Relaxed point defects in Ir2SbAsS2 (R3)

Each is one defect in a periodic cell, named by the atoms that it adds and removes. Nearby atoms may have rearranged, and its site needn't be the most stable one. Unless it was free, the lattice is the bulk crystal's, which may come from another functional.

One As vacancy (As15Ir32S32Sb16, charge -5), loosely relaxed in r2SCAN+rVV10:
95
Lattice="-8.3826 -4.8397 6.8461 0 9.6794 6.8461 -8.3826 4.8397 -6.8461" pbc="T T T"
Ir -8.334 2.409 -3.374
Ir -10.523 6.007 -3.37
Ir -6.297 6.098 -3.365
S -8.382 4.835 -2.952
As -10.488 2.373 -2.136
As -5.182 4.255 -2.131
As -9.481 7.899 -2.131
S -7.185 1.715 -1.357
S -11.688 5.36 -1.351
S -6.28 7.435 -1.349
Sb -8.382 4.837 -0.513
Ir -12.487 0.095 -0.033
Ir -4.099 0.087 -0.024
Ir -14.644 3.504 -0.02
Ir -6.242 3.518 -0.024
Ir -10.597 3.646 -0.026
Ir -2.222 3.655 -0.027
Ir -8.313 7.349 -0.021
Ir -10.437 10.764 -0.03
Ir -6.41 10.926 -0.023
S -12.581 2.418 0.552
S -4.188 2.415 0.555
S -8.38 9.685 0.557
Sb -6.278 -0.096 1.311
Sb -14.661 -0.049 1.278
Sb -9.382 1.837 1.301
Sb -1.004 1.848 1.283
Sb -13.716 5.485 1.317
Sb -5.281 5.475 1.301
Sb -10.491 7.214 1.3
Sb -5.155 9.136 1.314
Sb -9.483 12.724 1.276
S -11.477 -0.615 2.134
S -3.115 -0.613 2.12
S -15.737 3.002 2.132
S -7.347 3 2.13
S -10.495 4.862 2.134
S -2.116 4.89 2.138
S -7.308 6.658 2.131
S -11.563 10.246 2.133
S -6.294 12.124 2.125
As -12.58 2.418 2.959
As -4.191 2.413 2.96
As -8.379 9.691 2.954
Ir -8.382 4.843 3.392
Ir -8.297 -2.335 3.535
Ir -10.518 1.207 3.499
Ir -6.299 1.276 3.49
Ir -12.507 4.811 3.488
Ir -4.174 4.801 3.499
Ir -14.641 8.359 3.549
Ir -6.349 8.429 3.483
Ir -10.454 8.509 3.498
Ir -2.213 8.511 3.547
S -8.383 0.06 3.889
S -12.509 7.219 3.881
S -4.263 7.219 3.876
As -10.439 -2.462 4.701
As -5.218 -0.595 4.723
As -9.453 3.062 4.741
As -14.674 4.821 4.718
As -6.309 4.809 4.739
As -9.394 6.656 4.737
As -1.029 6.714 4.702
As -13.686 10.277 4.699
As -5.261 10.299 4.717
S -7.222 -3.121 5.455
S -11.664 0.536 5.501
S -6.293 2.594 5.504
S -11.376 4.146 5.502
S -3.02 4.146 5.496
S -15.86 7.822 5.451
S -7.484 7.777 5.505
S -10.467 9.838 5.494
S -2.064 9.826 5.452
Sb -8.388 0.014 6.337
Sb -4.2 7.249 6.323
Sb -12.56 7.256 6.326
Ir -12.558 2.425 6.703
Ir -4.212 2.429 6.701
Ir -8.388 9.663 6.7
Ir -8.306 2.511 6.828
Ir -10.441 5.932 6.826
Ir -6.406 6.079 6.827
S -8.381 4.841 7.488
Sb -10.456 2.432 8.193
Sb -5.258 4.256 8.193
Sb -9.445 7.841 8.185
S -7.323 1.882 9.036
S -11.474 5.403 9.036
S -6.347 7.237 9.026
Ir -8.391 0.012 10.259
Ir -12.559 7.261 10.254
Ir -4.202 7.252 10.256
Ir -8.383 4.839 13.535

One As vacancy (As15Ir32S32Sb16, charge +2, atomic moments summing to 0.8 μB), loosely relaxed in r2SCAN+rVV10:
95
Lattice="-8.3826 -4.8397 6.8461 0 9.6794 6.8461 -8.3826 4.8397 -6.8461" pbc="T T T"
Ir -10.522 5.983 -3.355
Ir -6.3 6.095 -3.349
S -8.408 4.78 -2.929
As -5.198 4.247 -2.108
As -9.466 7.878 -2.125
S -7.162 1.729 -1.352
S -11.674 5.289 -1.371
S -6.273 7.429 -1.354
Sb -8.381 4.842 -0.477
Ir -12.458 0.146 -0.071
Ir -4.094 0.084 -0.012
Ir -14.654 3.493 -0.011
Ir -6.249 3.497 0.002
Ir -2.224 3.652 -0.009
Ir -8.286 7.352 -0.022
Ir -10.428 10.75 -0.012
Ir -6.41 10.925 -0.002
Ir -10.635 3.759 0.151
S -12.596 2.441 0.593
S -4.186 2.412 0.581
S -8.37 9.662 0.553
Sb -14.658 -0.035 1.285
Sb -6.287 -0.028 1.287
Sb -1.009 1.84 1.308
Sb -9.393 1.868 1.327
Sb -13.683 5.459 1.295
Sb -5.281 5.464 1.301
Sb -10.465 7.217 1.293
Sb -5.177 9.102 1.296
Sb -9.463 12.713 1.287
S -11.504 -0.595 2.13
S -15.741 2.992 2.147
S -2.107 4.859 2.141
S -7.291 6.649 2.139
S -11.53 10.27 2.142
S -6.307 12.113 2.104
S -3.108 -0.649 2.169
S -7.34 3.001 2.151
S -10.451 4.863 2.17
As -8.327 9.658 2.943
As -12.584 2.407 2.985
As -4.185 2.412 2.975
Ir -8.382 4.834 3.398
Ir -8.192 12.049 3.417
Ir -8.325 -2.435 3.482
Ir -10.529 1.17 3.492
Ir -6.305 1.275 3.488
Ir -12.504 4.813 3.477
Ir -4.132 4.817 3.49
Ir -14.714 8.422 3.479
Ir -6.306 8.42 3.489
Ir -2.105 8.519 3.49
Ir -10.473 8.557 3.5
S -8.394 0.007 3.901
S -4.177 7.248 3.901
S -12.564 7.258 3.887
As -10.493 -2.459 4.719
As -5.256 -0.591 4.72
As -9.465 3.052 4.738
As -14.669 4.801 4.723
As -6.288 4.804 4.733
As -9.374 6.676 4.727
As -1.004 6.662 4.725
As -13.71 10.309 4.694
As -5.257 10.298 4.733
S -7.228 -3.122 5.505
S -11.68 0.519 5.504
S -6.273 2.596 5.504
S -11.378 4.146 5.501
S -2.998 4.128 5.494
S -15.873 7.782 5.489
S -7.475 7.791 5.506
S -10.46 9.836 5.48
S -2.09 9.851 5.496
Sb -8.393 0.001 6.345
Sb -12.569 7.275 6.328
Sb -4.174 7.251 6.341
Ir -12.571 2.415 6.687
Ir -4.191 2.405 6.686
Ir -8.416 9.723 6.655
Ir -8.292 2.512 6.837
Ir -10.435 5.944 6.828
Ir -6.399 6.085 6.858
S -8.381 4.842 7.423
Sb -10.472 2.361 8.146
Sb -5.18 4.257 8.145
Sb -9.487 7.906 8.14
S -7.309 1.805 8.983
S -11.533 5.418 8.981
S -6.328 7.303 9.011
As -8.387 4.833 9.809
Ir -8.381 -0.007 10.247
Ir -12.592 7.255 10.238
Ir -4.344 7.257 10.185
Ir -8.388 4.841 13.535

One As vacancy (As15Ir32S32Sb16, charge -2, atomic moments summing to 0.8 μB), loosely relaxed in r2SCAN+rVV10:
95
Lattice="-8.3826 -4.8397 6.8461 0 9.6794 6.8461 -8.3826 4.8397 -6.8461" pbc="T T T"
Ir -8.332 2.401 -3.369
Ir -10.521 6.008 -3.365
Ir -6.296 6.104 -3.366
S -8.383 4.839 -2.954
As -10.488 2.373 -2.128
As -5.188 4.254 -2.124
As -9.476 7.896 -2.125
S -7.189 1.718 -1.355
S -6.278 7.435 -1.35
S -11.682 5.361 -1.349
Sb -8.38 4.836 -0.512
Ir -12.486 0.1 -0.021
Ir -4.106 0.087 -0.019
Ir -14.635 3.508 -0.018
Ir -6.245 3.512 -0.017
Ir -10.597 3.651 -0.017
Ir -2.229 3.661 -0.013
Ir -8.307 7.348 -0.019
Ir -10.437 10.754 -0.017
Ir -6.406 10.918 -0.017
S -12.576 2.422 0.57
S -4.192 2.415 0.573
S -8.377 9.675 0.572
Sb -14.663 -0.051 1.285
Sb -6.283 -0.08 1.306
Sb -9.376 1.841 1.294
Sb -1.004 1.852 1.289
Sb -13.703 5.48 1.308
Sb -5.287 5.478 1.293
Sb -10.486 7.208 1.295
Sb -5.162 9.125 1.308
Sb -9.486 12.721 1.287
S -11.488 -0.604 2.134
S -3.116 -0.611 2.128
S -15.735 3 2.132
S -7.345 2.999 2.134
S -10.495 4.865 2.133
S -2.115 4.878 2.139
S -7.305 6.658 2.132
S -11.551 10.248 2.136
S -6.302 12.128 2.128
As -12.575 2.423 2.967
As -4.192 2.415 2.966
As -8.383 9.678 2.965
Ir -8.382 4.842 3.39
Ir -8.345 -2.366 3.519
Ir -10.513 1.193 3.484
Ir -6.301 1.269 3.487
Ir -12.517 4.823 3.484
Ir -4.157 4.819 3.483
Ir -14.663 8.392 3.516
Ir -6.33 8.435 3.484
Ir -10.481 8.511 3.489
Ir -2.169 8.49 3.521
S -8.384 0.027 3.896
S -12.554 7.246 3.899
S -4.205 7.248 3.898
As -10.48 -2.45 4.719
As -5.203 -0.594 4.723
As -9.457 3.065 4.735
As -14.679 4.806 4.72
As -6.307 4.808 4.736
As -9.384 6.661 4.735
As -1.016 6.679 4.722
As -13.667 10.296 4.716
As -5.267 10.314 4.721
S -7.215 -3.128 5.465
S -11.67 0.534 5.494
S -6.289 2.597 5.497
S -3.014 4.14 5.494
S -11.376 4.151 5.497
S -15.87 7.796 5.474
S -7.481 7.778 5.498
S -10.467 9.843 5.494
S -2.077 9.849 5.475
Sb -8.389 0.01 6.343
Sb -4.195 7.246 6.344
Sb -12.563 7.261 6.343
Ir -12.564 2.429 6.692
Ir -4.207 2.421 6.694
Ir -8.382 9.668 6.692
Ir -8.299 2.516 6.821
Ir -10.437 5.932 6.82
Ir -6.413 6.077 6.824
S -8.38 4.84 7.492
Sb -10.459 2.398 8.16
Sb -5.23 4.264 8.161
Sb -9.468 7.865 8.158
S -7.32 1.851 9.011
S -11.495 5.41 9.009
S -6.337 7.259 9.014
Ir -8.389 0.001 10.249
Ir -12.571 7.263 10.244
Ir -4.196 7.253 10.248
Ir -8.388 4.838 13.53

One As vacancy (As15Ir32S32Sb16, charge -4, atomic moments summing to 0.8 μB), loosely relaxed in r2SCAN+rVV10:
95
Lattice="-8.3826 -4.8397 6.8461 0 9.6794 6.8461 -8.3826 4.8397 -6.8461" pbc="T T T"
Ir -8.339 2.404 -3.368
Ir -10.521 6.016 -3.368
Ir -6.298 6.099 -3.364
S -8.387 4.836 -2.95
As -10.495 2.372 -2.131
As -5.183 4.254 -2.128
As -9.475 7.899 -2.125
S -7.189 1.716 -1.355
S -11.689 5.363 -1.353
S -6.277 7.433 -1.349
Sb -8.384 4.837 -0.509
Ir -12.496 0.093 -0.031
Ir -4.1 0.086 -0.017
Ir -14.643 3.504 -0.018
Ir -6.244 3.514 -0.022
Ir -10.602 3.65 -0.023
Ir -2.219 3.651 -0.028
Ir -8.306 7.351 -0.017
Ir -10.439 10.765 -0.022
Ir -6.413 10.929 -0.02
S -12.583 2.418 0.556
S -4.186 2.417 0.558
S -8.381 9.683 0.565
Sb -14.666 -0.051 1.284
Sb -6.281 -0.093 1.313
Sb -9.383 1.839 1.298
Sb -1.002 1.846 1.284
Sb -13.712 5.483 1.312
Sb -5.284 5.473 1.297
Sb -10.488 7.209 1.298
Sb -5.161 9.133 1.306
Sb -9.485 12.724 1.285
S -11.48 -0.611 2.131
S -3.116 -0.61 2.128
S -15.738 2.999 2.134
S -7.348 3.001 2.132
S -10.498 4.863 2.137
S -2.11 4.88 2.134
S -7.305 6.66 2.134
S -11.56 10.242 2.138
S -6.299 12.126 2.131
As -12.579 2.417 2.961
As -4.192 2.418 2.96
As -8.383 9.684 2.962
Ir -8.38 4.844 3.392
Ir -8.301 -2.341 3.535
Ir -10.515 1.205 3.495
Ir -6.299 1.28 3.49
Ir -12.516 4.814 3.487
Ir -4.157 4.816 3.489
Ir -14.672 8.371 3.533
Ir -6.335 8.437 3.484
Ir -10.469 8.508 3.495
Ir -2.161 8.502 3.527
S -8.381 0.057 3.886
S -12.533 7.231 3.883
S -4.232 7.242 3.892
As -10.441 -2.461 4.696
As -5.216 -0.595 4.724
As -9.453 3.064 4.736
As -14.676 4.817 4.723
As -6.303 4.808 4.735
As -9.387 6.66 4.737
As -1.019 6.69 4.713
As -13.687 10.282 4.701
As -5.261 10.309 4.726
S -7.222 -3.124 5.453
S -11.663 0.532 5.498
S -6.289 2.595 5.501
S -11.375 4.147 5.498
S -3.016 4.146 5.496
S -15.872 7.808 5.461
S -7.48 7.781 5.502
S -10.472 9.837 5.497
S -2.069 9.832 5.472
Sb -8.386 0.012 6.33
Sb -12.563 7.255 6.328
Sb -4.199 7.251 6.339
Ir -12.559 2.424 6.7
Ir -4.209 2.43 6.699
Ir -8.388 9.664 6.696
Ir -8.301 2.514 6.823
Ir -10.439 5.931 6.82
Ir -6.405 6.079 6.821
S -8.38 4.843 7.485
Sb -10.453 2.41 8.172
Sb -5.254 4.259 8.182
Sb -9.447 7.844 8.182
S -7.327 1.869 9.022
S -11.487 5.406 9.019
S -6.35 7.24 9.024
Ir -8.387 0.007 10.252
Ir -12.561 7.262 10.254
Ir -4.204 7.252 10.251
Ir -8.385 4.835 13.535

One S vacancy (As16Ir32S31Sb16, charge +2), relaxed in r2SCAN+rVV10:
95
Lattice="-8.3826 -4.8397 6.8461 0 9.6794 6.8461 -8.3826 4.8397 -6.8461" pbc="T T T"
Ir -10.521 6.023 -3.361
Ir -8.379 2.355 -3.306
Ir -6.287 6.105 -3.345
S -8.387 4.848 -2.936
As -10.5 2.505 -2.16
As -5.182 4.251 -2.105
As -9.465 7.901 -2.114
S -11.699 5.379 -1.356
S -7.145 1.709 -1.323
S -6.278 7.428 -1.345
Sb -8.375 4.833 -0.494
Ir -10.617 3.613 -0.052
Ir -4.091 0.088 -0.027
Ir -14.647 3.51 -0.01
Ir -6.244 3.505 -0.006
Ir -2.221 3.667 -0.013
Ir -8.289 7.353 0.003
Ir -10.433 10.76 -0.012
Ir -6.41 10.93 -0.009
Ir -12.546 0.12 0.062
S -12.621 2.419 0.602
S -4.187 2.422 0.573
S -8.373 9.682 0.583
Sb -14.706 -0.065 1.34
Sb -6.23 -0.066 1.321
Sb -9.377 1.8 1.273
Sb -1 1.86 1.296
Sb -13.696 5.47 1.308
Sb -5.284 5.47 1.299
Sb -10.477 7.163 1.258
Sb -5.181 9.117 1.294
Sb -9.478 12.713 1.299
S -3.101 -0.599 2.131
S -15.735 3.003 2.146
S -7.363 2.998 2.134
S -10.495 4.845 2.148
S -2.108 4.871 2.141
S -7.292 6.649 2.147
S -11.527 10.222 2.126
S -11.51 -0.598 2.153
S -6.311 12.106 2.159
As -12.569 2.429 2.988
As -4.195 2.427 2.964
As -8.398 9.628 2.988
Ir -8.378 4.835 3.398
Ir -10.507 8.457 3.428
Ir -12.54 12.08 3.43
Ir -8.337 -2.428 3.476
Ir -10.523 1.175 3.481
Ir -6.312 1.262 3.482
Ir -12.531 4.822 3.493
Ir -4.137 4.824 3.484
Ir -14.708 8.432 3.486
Ir -6.312 8.427 3.483
Ir -2.101 8.524 3.487
S -8.396 0.001 3.896
S -12.583 7.248 3.879
S -4.183 7.257 3.889
As -10.481 -2.455 4.726
As -5.211 -0.59 4.738
As -9.465 3.055 4.728
As -14.682 4.805 4.735
As -6.292 4.796 4.722
As -9.391 6.674 4.735
As -1.003 6.672 4.728
As -5.25 10.305 4.711
As -13.651 10.293 4.759
S -7.199 -3.113 5.485
S -11.671 0.534 5.498
S -6.276 2.585 5.495
S -11.383 4.141 5.497
S -3.002 4.142 5.497
S -15.868 7.785 5.49
S -7.455 7.78 5.487
S -2.077 9.847 5.5
Sb -8.39 0.008 6.339
Sb -4.182 7.249 6.329
Sb -12.549 7.293 6.333
Ir -12.572 2.422 6.693
Ir -4.206 2.419 6.699
Ir -8.277 9.669 6.686
Ir -8.293 2.517 6.833
Ir -10.44 5.927 6.833
Ir -6.408 6.077 6.829
S -8.382 4.841 7.42
Sb -10.469 2.371 8.142
Sb -5.203 4.271 8.146
Sb -9.493 7.912 8.105
S -7.314 1.821 8.99
S -11.533 5.421 8.985
S -6.303 7.273 8.989
As -8.382 4.844 9.81
Ir -8.385 0.005 10.251
Ir -12.568 7.259 10.252
Ir -8.372 4.837 13.541

One S vacancy (As16Ir32S31Sb16, charge -2, atomic moments summing to 1.6 μB), loosely relaxed in r2SCAN+rVV10:
95
Lattice="-8.3826 -4.8397 6.8461 0 9.6794 6.8461 -8.3826 4.8397 -6.8461" pbc="T T T"
Ir -6.249 6.142 -3.281
As -10.464 2.384 -2.149
As -5.192 4.254 -2.124
As -9.477 7.875 -2.136
S -7.189 1.693 -1.347
S -11.701 5.376 -1.348
S -6.247 7.454 -1.334
Sb -8.341 4.854 -1.163
Ir -6.268 3.516 -0.082
Ir -10.569 3.672 -0.102
Ir -8.29 7.326 -0.085
Ir -12.503 0.097 0.01
Ir -4.105 0.089 0.001
Ir -14.629 3.51 -0.003
Ir -2.21 3.641 0.017
Ir -10.429 10.78 0.015
Ir -6.401 10.917 0
S -12.542 2.439 0.565
S -4.215 2.426 0.574
S -8.377 9.654 0.57
Sb -6.288 -0.048 1.302
Sb -9.378 1.877 1.258
Sb -13.669 5.471 1.303
Sb -5.318 5.454 1.267
Sb -10.445 7.187 1.26
Sb -5.189 9.102 1.308
Sb -14.686 -0.04 1.384
Sb -1.003 1.815 1.386
Sb -9.46 12.744 1.382
S -11.495 -0.601 2.146
S -7.36 3.029 2.09
S -10.458 4.859 2.091
S -7.324 6.631 2.091
S -11.532 10.253 2.149
S -3.115 -0.597 2.174
S -15.724 2.994 2.18
S -2.113 4.861 2.152
S -6.306 12.123 2.177
As -12.556 2.434 2.953
As -4.221 2.434 2.962
As -8.377 9.65 2.959
Ir -8.381 4.84 3.385
Ir -8.341 -2.444 3.498
Ir -10.505 1.187 3.472
Ir -2.213 1.192 3.539
Ir -6.329 1.283 3.476
Ir -12.507 4.831 3.481
Ir -4.163 4.831 3.474
Ir -14.709 8.438 3.5
Ir -6.328 8.405 3.479
Ir -10.48 8.496 3.474
Ir -2.093 8.52 3.505
Ir -8.312 12.011 3.537
S -8.401 -0.002 3.909
S -12.574 7.265 3.902
S -4.177 7.256 3.909
As -5.213 -0.579 4.729
As -9.455 3.061 4.72
As -14.664 4.813 4.733
As -6.302 4.807 4.717
As -9.386 6.657 4.721
As -13.662 10.32 4.748
As -5.271 10.294 4.735
As -10.487 -2.468 4.751
As -0.996 6.671 4.755
S -7.199 -3.12 5.52
S -11.654 0.52 5.504
S -6.285 2.599 5.493
S -11.375 4.141 5.492
S -3.006 4.158 5.5
S -15.862 7.791 5.524
S -7.486 7.775 5.49
S -10.483 9.834 5.497
S -2.079 9.844 5.524
Sb -8.384 -0.012 6.355
Sb -12.575 7.265 6.353
Sb -4.181 7.26 6.355
Ir -12.562 2.424 6.701
Ir -4.2 2.424 6.698
Ir -8.382 9.666 6.692
Ir -8.298 2.509 6.837
Ir -10.438 5.925 6.837
Ir -6.41 6.077 6.837
S -8.38 4.836 7.426
Sb -10.471 2.359 8.159
Sb -5.185 4.273 8.155
Sb -9.486 7.889 8.152
S -7.301 1.818 8.994
S -11.536 5.41 8.997
S -6.307 7.289 8.993
As -8.379 4.839 9.83
Ir -8.381 0.004 10.256
Ir -12.567 7.254 10.253
Ir -4.196 7.258 10.252
Ir -8.38 4.839 13.577

One S vacancy (As16Ir32S31Sb16, charge -4, atomic moments summing to 1.6 μB), loosely relaxed in r2SCAN+rVV10:
95
Lattice="-8.3826 -4.8397 6.8461 0 9.6794 6.8461 -8.3826 4.8397 -6.8461" pbc="T T T"
Ir -6.249 6.15 -3.301
As -10.451 2.405 -2.149
As -5.22 4.258 -2.135
As -9.463 7.866 -2.128
S -7.193 1.709 -1.35
S -11.691 5.374 -1.343
S -6.258 7.438 -1.333
Sb -8.367 4.851 -1.136
Ir -6.254 3.504 -0.071
Ir -10.588 3.674 -0.077
Ir -8.285 7.344 -0.062
Ir -12.509 0.089 0.014
Ir -4.109 0.09 0
Ir -14.634 3.508 -0.004
Ir -2.204 3.638 0.012
Ir -10.43 10.787 0.013
Ir -6.406 10.918 -0.003
S -12.552 2.429 0.569
S -4.202 2.421 0.572
S -8.378 9.662 0.568
Sb -6.286 -0.045 1.302
Sb -9.375 1.885 1.255
Sb -13.666 5.466 1.304
Sb -5.323 5.451 1.262
Sb -10.439 7.181 1.261
Sb -5.201 9.098 1.306
Sb -14.694 -0.041 1.39
Sb -0.997 1.815 1.385
Sb -9.455 12.748 1.389
S -11.497 -0.594 2.139
S -7.35 3.025 2.092
S -10.459 4.856 2.092
S -2.113 4.864 2.148
S -7.32 6.628 2.093
S -11.53 10.252 2.146
S -3.106 -0.599 2.179
S -15.728 2.993 2.179
S -6.316 12.127 2.178
As -12.551 2.433 2.966
As -4.215 2.437 2.968
As -8.382 9.639 2.97
Ir -8.374 4.835 3.39
Ir -8.344 -2.443 3.499
Ir -10.493 1.192 3.468
Ir -2.211 1.197 3.534
Ir -6.318 1.278 3.481
Ir -12.496 4.831 3.473
Ir -4.16 4.834 3.471
Ir -14.708 8.448 3.505
Ir -6.336 8.396 3.476
Ir -10.483 8.488 3.473
Ir -2.092 8.52 3.504
Ir -8.317 11.984 3.517
S -8.391 -0.012 3.907
S -12.583 7.27 3.906
S -4.17 7.258 3.907
As -10.495 -2.465 4.746
As -5.205 -0.581 4.735
As -9.453 3.057 4.716
As -14.659 4.811 4.73
As -6.297 4.81 4.714
As -9.391 6.654 4.717
As -5.27 10.291 4.728
As -0.995 6.672 4.756
As -13.658 10.32 4.754
S -7.201 -3.118 5.517
S -11.658 0.517 5.498
S -6.282 2.597 5.492
S -11.376 4.142 5.486
S -3.001 4.156 5.499
S -15.856 7.796 5.521
S -7.488 7.777 5.488
S -10.482 9.836 5.497
S -2.082 9.844 5.521
Sb -4.181 7.263 6.35
Sb -8.383 -0.008 6.353
Sb -12.579 7.263 6.351
Ir -12.564 2.421 6.702
Ir -4.198 2.421 6.7
Ir -8.381 9.667 6.694
Ir -8.295 2.515 6.831
Ir -10.441 5.926 6.834
Ir -6.408 6.08 6.833
S -8.379 4.841 7.421
Sb -10.471 2.366 8.152
Sb -5.187 4.273 8.153
Sb -9.491 7.891 8.15
S -7.301 1.822 8.994
S -11.54 5.409 8.993
S -6.304 7.289 8.995
As -8.381 4.841 9.83
Ir -8.381 0.002 10.259
Ir -12.575 7.26 10.255
Ir -4.192 7.258 10.258
Ir -8.384 4.837 13.574

One S vacancy (As16Ir32S31Sb16, charge +1, atomic moments summing to 0.7 μB), loosely relaxed in r2SCAN+rVV10:
95
Lattice="-8.3826 -4.8397 6.8461 0 9.6794 6.8461 -8.3826 4.8397 -6.8461" pbc="T T T"
Ir -10.521 6.009 -3.357
Ir -8.346 2.361 -3.332
Ir -6.289 6.105 -3.347
S -8.392 4.83 -2.942
As -10.501 2.323 -2.087
As -5.186 4.251 -2.108
As -9.467 7.894 -2.117
S -7.152 1.716 -1.336
S -11.682 5.359 -1.349
S -6.282 7.429 -1.346
Sb -8.381 4.829 -0.501
Ir -12.52 0.135 0.036
Ir -4.098 0.086 -0.025
Ir -14.644 3.509 -0.011
Ir -6.243 3.505 -0.007
Ir -10.608 3.636 -0.012
Ir -2.222 3.661 -0.011
Ir -8.294 7.351 0
Ir -10.432 10.762 -0.013
Ir -6.397 10.928 -0.012
S -12.606 2.43 0.601
S -4.188 2.417 0.576
S -8.37 9.683 0.58
Sb -14.686 -0.059 1.325
Sb -6.251 -0.062 1.311
Sb -9.383 1.816 1.275
Sb -1.003 1.853 1.301
Sb -13.691 5.469 1.305
Sb -5.288 5.469 1.3
Sb -10.478 7.182 1.278
Sb -5.181 9.115 1.298
Sb -9.481 12.714 1.308
S -11.507 -0.593 2.147
S -3.108 -0.612 2.145
S -15.735 3 2.145
S -7.36 3 2.137
S -2.108 4.87 2.14
S -7.296 6.651 2.145
S -11.536 10.237 2.127
S -6.302 12.116 2.145
S -10.491 4.862 2.151
As -12.569 2.429 2.985
As -4.19 2.421 2.97
As -8.394 9.65 2.988
Ir -8.381 4.841 3.405
Ir -10.508 8.495 3.449
Ir -12.57 12.079 3.42
Ir -8.341 -2.429 3.469
Ir -10.52 1.172 3.482
Ir -6.309 1.261 3.482
Ir -12.526 4.826 3.491
Ir -4.137 4.822 3.485
Ir -14.71 8.431 3.487
Ir -6.317 8.428 3.483
Ir -2.1 8.525 3.489
S -8.393 0.001 3.895
S -12.581 7.256 3.882
S -4.183 7.257 3.891
As -10.482 -2.454 4.725
As -5.202 -0.595 4.734
As -9.469 3.056 4.725
As -14.679 4.806 4.729
As -6.291 4.797 4.723
As -9.393 6.688 4.731
As -1.001 6.671 4.729
As -13.652 10.304 4.746
As -5.254 10.309 4.711
S -7.202 -3.114 5.485
S -11.672 0.531 5.5
S -6.276 2.585 5.494
S -11.384 4.145 5.499
S -3.001 4.14 5.498
S -15.865 7.783 5.494
S -7.46 7.784 5.488
S -2.08 9.849 5.503
Sb -8.388 0.002 6.338
Sb -4.183 7.25 6.332
Sb -12.548 7.303 6.331
Ir -12.575 2.421 6.692
Ir -4.203 2.417 6.696
Ir -8.305 9.683 6.669
Ir -8.297 2.514 6.829
Ir -10.439 5.935 6.83
Ir -6.411 6.077 6.83
S -8.384 4.84 7.418
Sb -10.473 2.371 8.143
Sb -5.201 4.27 8.146
Sb -9.492 7.919 8.103
S -7.315 1.818 8.987
S -11.531 5.423 8.984
S -6.307 7.281 8.985
As -8.38 4.844 9.81
Ir -12.567 7.262 10.247
Ir -8.385 0.001 10.25
Ir -8.374 4.835 13.541

One S vacancy (As16Ir32S31Sb16, charge -1, atomic moments summing to 0.8 μB), loosely relaxed in r2SCAN+rVV10:
95
Lattice="-8.3826 -4.8397 6.8461 0 9.6794 6.8461 -8.3826 4.8397 -6.8461" pbc="T T T"
Ir -6.269 6.154 -3.294
As -10.464 2.376 -2.145
As -5.19 4.261 -2.134
As -9.474 7.907 -2.119
S -7.185 1.689 -1.349
S -11.718 5.382 -1.343
S -6.244 7.461 -1.335
Sb -8.358 4.861 -1.108
Ir -6.257 3.515 -0.083
Ir -10.586 3.67 -0.093
Ir -8.29 7.324 -0.077
Ir -12.498 0.096 0.007
Ir -4.105 0.093 -0.005
Ir -14.634 3.507 -0.002
Ir -2.21 3.648 0.006
Ir -10.429 10.789 0.021
Ir -6.41 10.926 0.008
S -12.551 2.432 0.571
S -4.202 2.425 0.567
S -8.379 9.654 0.578
Sb -6.289 -0.061 1.293
Sb -9.381 1.873 1.257
Sb -13.677 5.474 1.303
Sb -5.31 5.457 1.273
Sb -10.446 7.185 1.267
Sb -5.192 9.107 1.307
Sb -14.682 -0.043 1.373
Sb -0.998 1.832 1.365
Sb -9.453 12.745 1.388
S -11.496 -0.608 2.142
S -7.355 3.018 2.092
S -10.465 4.856 2.101
S -2.1 4.869 2.146
S -7.324 6.626 2.092
S -3.126 -0.594 2.169
S -15.731 3.011 2.173
S -11.531 10.251 2.153
S -6.307 12.125 2.179
As -12.562 2.428 2.957
As -4.212 2.427 2.951
As -8.376 9.644 2.965
Ir -8.379 4.834 3.383
Ir -8.334 -2.436 3.494
Ir -10.513 1.182 3.472
Ir -2.203 1.199 3.543
Ir -6.299 1.26 3.478
Ir -12.523 4.823 3.482
Ir -4.135 4.813 3.482
Ir -14.713 8.439 3.502
Ir -6.326 8.394 3.476
Ir -10.481 8.49 3.475
Ir -2.095 8.517 3.503
Ir -8.313 12.003 3.536
S -8.384 0.014 3.896
S -4.179 7.239 3.899
S -12.577 7.258 3.9
As -10.483 -2.466 4.741
As -5.213 -0.597 4.735
As -9.46 3.06 4.721
As -14.671 4.823 4.742
As -6.298 4.803 4.718
As -9.385 6.652 4.721
As -13.66 10.317 4.747
As -5.272 10.288 4.726
As -0.997 6.676 4.758
S -7.198 -3.122 5.515
S -11.657 0.524 5.503
S -6.282 2.595 5.492
S -11.379 4.143 5.493
S -3.002 4.162 5.517
S -15.866 7.797 5.525
S -7.487 7.771 5.49
S -10.481 9.829 5.495
S -2.079 9.846 5.518
Sb -8.38 -0.005 6.345
Sb -12.579 7.262 6.352
Sb -4.181 7.259 6.351
Ir -12.561 2.426 6.703
Ir -4.201 2.428 6.701
Ir -8.383 9.666 6.689
Ir -8.296 2.512 6.835
Ir -10.44 5.924 6.836
Ir -6.406 6.076 6.835
S -8.38 4.839 7.423
Sb -9.485 7.886 8.148
Sb -10.468 2.368 8.155
Sb -5.186 4.274 8.16
S -7.303 1.823 8.994
S -11.537 5.411 8.995
S -6.303 7.282 8.991
As -8.381 4.842 9.828
Ir -8.38 0.015 10.257
Ir -12.568 7.253 10.254
Ir -4.193 7.256 10.252
Ir -8.384 4.842 13.578
